Relaxed point defects in Sb4Se3S3 (Pmc21)

Each is one defect in a periodic cell, named by the atoms that it adds and removes. Nearby atoms may have rearranged, and its site needn't be the most stable one. Unless it was free, the lattice is the bulk crystal's, which may come from another functional.

One interstitial As atom (AsS18Sb24Se18, charge -3), loosely relaxed in r2SCAN+rVV10:
61
Lattice="0 11.4071 0 0 0 11.6107 11.7391 0 0" pbc="T T T"
Se 7.72 6.937 0.206
Se 3.899 7.056 0.228
Se 11.714 7.004 0.251
S 6.031 2.19 0.985
S 9.608 2.305 1.136
S 2.933 3.034 1.095
Sb 9.635 8.835 1.38
Sb 1.881 9.065 1.385
Sb 5.762 9.146 1.374
As 1.297 1.594 1.814
Se 3.836 10.934 2.007
Se 11.516 10.647 2.109
Se 7.818 10.803 2.082
S 5.84 5.149 3.08
S 9.762 5.161 3.052
S 1.996 5.079 3.165
Sb 7.873 3.393 3.749
Sb 0.065 3.338 3.824
Sb 4.028 3.418 3.884
S 3.905 7.833 3.939
S 0.107 7.719 4.017
S 7.799 7.882 4.011
Se 9.79 1.475 4.746
Se 5.938 1.43 4.782
Se 1.909 1.584 4.911
Sb 0.486 9.961 5.115
Sb 3.431 10.023 5.106
Sb 9.731 6.452 5.212
Sb 5.896 6.673 5.181
Sb 1.912 6.308 5.33
Sb 7.823 10.05 5.787
Se 7.835 4.459 6.113
Se 3.957 4.437 6.286
Se 11.713 4.606 6.339
S 5.898 9.048 6.892
S 1.984 9.051 6.932
S 9.578 8.912 7.029
Sb 5.799 2.231 7.244
Sb 9.809 2.2 7.244
Sb 1.912 2.29 7.433
Se 3.876 0.522 7.892
Se 7.836 0.485 7.941
Se 11.73 0.481 7.901
S 5.797 6.318 8.791
S 1.963 6.371 8.76
S 9.745 6.269 8.867
Sb 7.86 8.088 9.275
Sb 3.898 8.139 9.445
Sb 11.71 8.13 9.477
S 3.925 3.576 9.696
S 7.782 3.548 9.811
S 0.004 3.535 9.975
Se 1.863 9.974 10.549
Se 5.851 10.023 10.531
Se 9.712 9.819 10.562
Sb 5.856 4.921 10.851
Sb 1.996 5.016 10.869
Sb 9.595 4.953 10.986
Sb 4.056 1.363 11.3
Sb 11.471 1.365 11.345
Sb 7.89 1.041 11.491

One interstitial As atom (AsS18Sb24Se18, charge -1), loosely relaxed in r2SCAN+rVV10:
61
Lattice="0 11.4071 0 0 0 11.6107 11.7391 0 0" pbc="T T T"
Se 11.706 7.198 0.147
Se 7.793 7.089 0.247
Se 3.902 7.079 0.274
S 1.973 2.305 1.028
S 5.88 2.318 1.032
S 9.792 2.283 0.988
Sb 9.782 9.125 1.195
Sb 1.951 9.122 1.295
Sb 5.878 9.061 1.349
Se 11.723 10.911 2.042
Se 7.793 10.919 2.116
Se 3.892 10.886 2.177
S 9.667 4.846 3.088
S 5.967 4.959 3.162
S 2.075 5.074 3.224
S 11.15 7.397 3.201
Sb 7.863 3.139 3.721
Sb 0.133 3.324 3.782
Sb 3.986 3.311 3.759
S 7.794 7.817 3.936
As 1.065 8.6 4.024
S 4.17 7.76 4.059
Se 9.89 1.29 4.839
Se 2.001 1.371 4.846
Se 5.886 1.257 4.884
Sb 9.683 6.538 4.998
Sb 6.031 6.548 5.167
Sb 2.283 6.661 5.281
Sb 7.877 10.424 5.728
Sb 3.99 10.417 5.838
Sb 0.076 10.506 5.801
Se 7.894 4.17 6.112
Se 4.037 4.219 6.193
Se 0.045 4.323 6.163
S 9.883 9.064 6.658
S 5.944 9.141 6.869
S 2.099 9.165 6.984
Sb 9.851 2.349 7.243
Sb 1.991 2.393 7.275
Sb 5.937 2.362 7.252
Se 7.919 0.468 7.932
Se 3.963 0.556 7.985
Se 0.075 0.595 8.117
S 1.929 6.39 8.816
S 5.852 6.351 8.787
S 9.741 6.386 8.784
Sb 7.721 8.075 9.434
Sb 11.661 8.204 9.37
Sb 3.789 8.167 9.491
S 3.85 3.583 9.786
S 7.801 3.575 9.78
S 11.703 3.61 9.792
Se 1.964 10.154 10.386
Se 9.764 10.158 10.381
Se 5.845 10.055 10.56
Sb 5.824 4.882 10.835
Sb 9.739 4.891 10.837
Sb 1.931 4.896 10.857
Sb 0.012 1.098 11.454
Sb 7.814 1.087 11.546
Sb 3.905 1.052 11.595

One interstitial As atom (AsS18Sb24Se18, charge +1), loosely relaxed in r2SCAN+rVV10:
61
Lattice="0 11.4071 0 0 0 11.6107 11.7391 0 0" pbc="T T T"
Se 7.802 7.017 0.231
Se 3.867 7.052 0.243
Se 11.704 7.095 0.206
S 1.966 2.243 0.975
S 5.884 2.286 1.023
S 9.79 2.264 0.99
Sb 1.947 9.117 1.148
Sb 9.776 9.032 1.25
Sb 5.872 9.017 1.33
Se 3.903 10.844 2.108
Se 7.792 10.856 2.111
Se 11.711 10.873 2.051
S 1.787 4.991 2.793
S 5.941 5.048 3.131
S 9.757 5 3.087
As 1.66 7.107 3.506
Sb 7.848 3.346 3.632
Sb 4.04 3.261 3.688
Sb 11.686 3.258 3.712
S 11.289 7.935 3.779
S 7.913 7.837 3.976
S 4.279 7.85 4.12
Se 1.984 1.329 4.771
Se 9.774 1.347 4.79
Se 5.838 1.373 4.764
Sb 9.768 6.554 5.144
Sb 6.126 6.628 5.205
Sb 11.6 10.563 5.623
Sb 7.822 10.362 5.747
Sb 3.983 10.573 5.7
Sb 2.715 6.959 5.956
Se 7.859 4.201 6.101
Se 0.061 4.335 6.062
Se 3.924 4.259 6.063
S 1.909 9.257 6.713
S 9.764 9.148 6.789
S 5.894 9.17 6.859
Sb 1.944 2.404 7.163
Sb 5.897 2.386 7.217
Sb 9.804 2.424 7.188
Se 0.003 0.518 7.863
Se 3.92 0.547 7.919
Se 7.834 0.562 7.892
S 1.891 6.319 8.827
S 5.822 6.314 8.78
S 9.759 6.323 8.758
Sb 7.78 8.052 9.445
Sb 11.673 8.083 9.411
Sb 3.891 8.064 9.455
S 7.773 3.531 9.75
S 11.694 3.505 9.739
S 3.856 3.513 9.755
Se 9.736 10.047 10.449
Se 1.95 10.12 10.355
Se 5.852 9.985 10.52
Sb 5.829 4.814 10.823
Sb 9.743 4.813 10.799
Sb 1.909 4.745 10.866
Sb 3.931 1.036 11.533
Sb 11.72 1.024 11.48
Sb 7.823 1.018 11.557

One interstitial As atom (AsS18Sb24Se18, charge +3), relaxed in r2SCAN+rVV10:
61
Lattice="0 11.4071 0 0 0 11.6107 11.7391 0 0" pbc="T T T"
Se 3.896 7.077 0.222
Se 7.847 7.071 0.222
S 1.999 2.347 1.033
S 9.814 2.353 1.028
S 5.908 2.324 1.059
Sb 5.878 9.007 1.316
Sb 1.969 9.127 1.257
Sb 9.791 9.123 1.26
Se 0.002 10.91 2.115
Se 3.912 10.863 2.085
Se 7.845 10.86 2.086
As 0.012 6.259 2.504
S 5.868 5.056 3.102
S 1.886 5.082 3.208
S 9.873 5.104 3.192
Sb 4.057 3.262 3.739
Sb 7.667 3.272 3.731
Sb 11.733 2.962 3.867
S 0.069 7.793 4.135
S 3.931 7.77 4.085
S 7.848 7.772 4.104
Se 5.881 1.457 4.699
Se 1.973 1.34 4.827
Se 9.743 1.354 4.82
Sb 5.877 6.554 5.22
Sb 2.096 6.481 5.381
Sb 9.672 6.46 5.391
Sb 3.921 10.16 5.578
Sb 7.767 10.157 5.594
Sb 11.695 10.589 5.712
Se 3.899 4.347 6.104
Se 7.855 4.38 6.101
Se 11.73 4.228 6.16
S 1.913 9.174 6.713
S 5.826 9.066 6.845
S 9.737 9.189 6.772
Sb 5.848 2.189 7.307
Sb 1.965 2.377 7.273
Sb 9.732 2.37 7.279
Se 3.926 0.453 7.823
Se 7.785 0.453 7.836
Se 11.727 0.55 7.94
S 1.959 6.389 8.682
S 9.778 6.386 8.686
S 5.861 6.385 8.771
Sb 11.714 8.181 9.172
Sb 3.92 8.147 9.454
Sb 7.79 8.139 9.456
S 11.725 3.524 9.698
S 3.906 3.552 9.728
S 7.809 3.559 9.727
Se 5.877 10.029 10.535
Se 1.961 10.107 10.466
Se 9.786 10.092 10.466
Sb 1.938 4.874 10.721
Sb 9.782 4.866 10.731
Sb 5.86 4.885 10.796
Sb 3.921 1.122 11.543
Se 0.012 7.192 11.524
Sb 0.026 1.123 11.561
Sb 7.861 1.118 11.551

One interstitial As atom (AsS18Sb24Se18, charge -2, atomic moments summing to 0.5 μB), loosely relaxed in r2SCAN+rVV10:
61
Lattice="0 11.4071 0 0 0 11.6107 11.7391 0 0" pbc="T T T"
Se 11.709 7.21 0.15
Se 3.911 7.063 0.289
Se 7.803 7.082 0.259
S 1.979 2.299 1.009
S 5.88 2.31 1.016
S 9.797 2.275 0.981
Sb 9.796 9.119 1.197
Sb 1.955 9.118 1.278
Sb 5.881 9.054 1.414
Se 11.732 10.913 2.032
Se 7.795 10.922 2.12
Se 3.895 10.89 2.171
S 9.704 4.84 3.1
S 5.949 4.991 3.162
S 2.072 5.098 3.231
S 11.133 7.405 3.201
Sb 7.853 3.166 3.734
Sb 0.122 3.307 3.78
Sb 3.977 3.358 3.768
S 7.81 7.83 3.964
As 1.065 8.622 3.985
S 4.179 7.829 4.061
Se 9.88 1.296 4.821
Se 2.008 1.332 4.852
Se 5.889 1.257 4.88
Sb 9.748 6.507 5.061
Sb 6.022 6.614 5.181
Sb 2.234 6.696 5.306
Sb 7.861 10.39 5.678
Sb 4 10.387 5.796
Sb 0.081 10.489 5.788
Se 7.885 4.191 6.121
Se 4.014 4.208 6.215
Se 0.05 4.299 6.166
S 9.883 9.04 6.649
S 5.951 9.101 6.876
S 2.093 9.152 6.974
Sb 9.834 2.332 7.234
Sb 5.925 2.327 7.261
Sb 1.984 2.367 7.276
Se 7.895 0.435 7.918
Se 3.968 0.532 7.975
Se 0.046 0.573 8.115
S 1.932 6.4 8.823
S 5.847 6.367 8.805
S 9.741 6.393 8.79
Sb 11.666 8.209 9.352
Sb 7.721 8.104 9.454
Sb 3.815 8.17 9.482
S 3.851 3.598 9.791
S 7.804 3.584 9.783
S 11.707 3.615 9.777
Se 1.961 10.162 10.364
Se 9.769 10.16 10.375
Se 5.841 10.064 10.575
Sb 9.737 4.889 10.84
Sb 1.924 4.9 10.862
Sb 5.816 4.891 10.861
Sb 0.023 1.099 11.434
Sb 7.815 1.078 11.527
Sb 3.918 1.038 11.565

One interstitial As atom (AsS18Sb24Se18, atomic moments summing to 0.5 μB), loosely relaxed in r2SCAN+rVV10:
61
Lattice="0 11.4071 0 0 0 11.6107 11.7391 0 0" pbc="T T T"
Se 7.858 7.259 0.233
Se 3.917 7.163 0.314
Se 11.681 7.151 0.263
Sb 9.104 4.672 0.375
S 9.795 2.24 0.882
S 1.988 2.303 1.019
S 5.863 2.29 1.061
Sb 9.762 9.108 1.346
Sb 1.936 8.974 1.359
Sb 5.839 9.088 1.399
Se 0.031 10.934 2.103
Se 3.9 10.884 2.113
Se 7.803 10.93 2.12
S 2.027 5.105 3.023
S 5.971 5.09 3.042
S 9.896 5.088 3.123
Sb 0.149 3.338 3.639
Sb 7.887 3.307 3.687
Sb 4.024 3.36 3.68
S 7.94 7.878 3.946
S 0.092 7.91 3.962
S 4.013 7.869 3.964
Se 9.858 1.334 4.598
Se 2.056 1.423 4.715
Se 5.927 1.397 4.665
Sb 2.054 6.611 5.053
Sb 5.957 6.604 5.065
Sb 9.883 6.721 5.134
Sb 7.853 10.411 5.606
Sb 0.09 10.41 5.66
Sb 3.957 10.433 5.751
Se 0.072 4.32 6.05
Se 7.905 4.331 6.088
Se 3.981 4.416 6.06
S 9.821 9.216 6.729
S 1.995 9.17 6.815
S 5.908 9.172 6.788
Sb 9.844 2.345 7.008
Sb 2.018 2.415 7.143
Sb 5.956 2.382 7.15
Se 7.881 0.53 7.808
Se 0.077 0.559 7.849
Se 3.978 0.554 7.925
S 9.915 6.489 8.599
S 1.968 6.416 8.876
S 5.881 6.36 8.89
As 9.896 4.389 9.418
Sb 7.666 8.151 9.413
Sb 3.92 8.022 9.466
Sb 0.041 8.201 9.513
S 7.231 3.16 9.636
S 0.288 3.531 9.638
S 3.785 3.59 9.82
Se 5.885 10.06 10.548
Se 1.998 10.095 10.59
Se 9.809 10.191 10.566
Sb 1.941 4.865 10.947
Sb 5.826 4.559 10.997
Sb 0.101 0.892 11.473
Sb 7.766 0.953 11.451
Sb 3.889 1.067 11.558

One interstitial As atom (AsS18Sb24Se18, charge +2, atomic moments summing to 0.6 μB), loosely relaxed in r2SCAN+rVV10:
61
Lattice="0 11.4071 0 0 0 11.6107 11.7391 0 0" pbc="T T T"
Se 3.94 7.045 0.209
Se 7.882 7.075 0.218
S 2.025 2.311 1.042
S 9.843 2.338 1.043
S 5.964 2.276 1.054
Sb 9.836 9.009 1.176
Sb 5.922 9.01 1.317
Sb 2.005 9.075 1.256
Se 0.019 10.833 2.113
Se 3.936 10.837 2.086
Se 7.907 10.811 2.092
As 11.291 6.647 2.53
S 5.818 5.066 3.094
S 1.929 5.07 3.162
S 9.807 5.119 3.285
Sb 3.873 3.365 3.67
Sb 7.548 3.243 3.755
Sb 11.737 3.164 3.826
S 3.94 7.819 4.022
S 7.849 7.777 4.127
S 0.058 7.79 4.377
Se 5.855 1.413 4.725
Se 1.942 1.364 4.801
Se 9.764 1.36 4.807
Sb 5.857 6.602 5.178
Sb 2.118 6.435 5.298
Sb 9.618 6.475 5.535
Sb 3.889 10.194 5.599
Sb 7.746 10.248 5.63
Sb 11.671 10.618 5.698
Se 3.921 4.265 6.122
Se 7.803 4.352 6.122
Se 0.002 4.281 6.185
S 1.927 9.179 6.732
S 5.81 9.079 6.837
S 9.705 9.205 6.783
Sb 9.721 2.334 7.247
Sb 1.994 2.372 7.239
Sb 5.819 2.204 7.264
Se 3.924 0.449 7.846
Se 7.79 0.443 7.869
Se 11.733 0.546 7.942
S 2.02 6.363 8.672
S 9.795 6.395 8.696
S 5.895 6.352 8.758
Sb 11.732 8.242 9.163
Sb 3.933 8.071 9.417
Sb 7.821 8.158 9.442
S 0.012 3.517 9.697
S 7.85 3.529 9.717
S 3.944 3.528 9.751
Se 9.837 10.062 10.36
Se 5.906 10.04 10.54
Se 1.998 10.075 10.464
Sb 9.809 4.814 10.72
Sb 1.968 4.88 10.722
Sb 5.893 4.856 10.78
Se 0.074 7.178 11.483
Sb 0.044 1.092 11.593
Sb 3.958 1.084 11.551
Sb 7.895 1.063 11.565
